Relaxed crystal structures

CuSn2 (Pa-3), relaxed in r2SCAN:
{"group": "Pa-3", "cell": {"a": 6.447}, "sites": [["Cu", "4a", 0, 0, 0], ["Sn", "8c", 0.3639, 0.3639, 0.3639]]}

CuAs2 (Pa-3), relaxed in r2SCAN:
{"group": "Pa-3", "cell": {"a": 5.927}, "sites": [["Cu", "4a", 0, 0, 0], ["As", "8c", 0.3806, 0.3806, 0.3806]]}

CuSb2 (Pa-3), relaxed in PBEsol:
{"group": "Pa-3", "cell": {"a": 6.372}, "sites": [["Cu", "4a", 0, 0, 0], ["Sb", "8c", 0.3683, 0.3683, 0.3683]]}
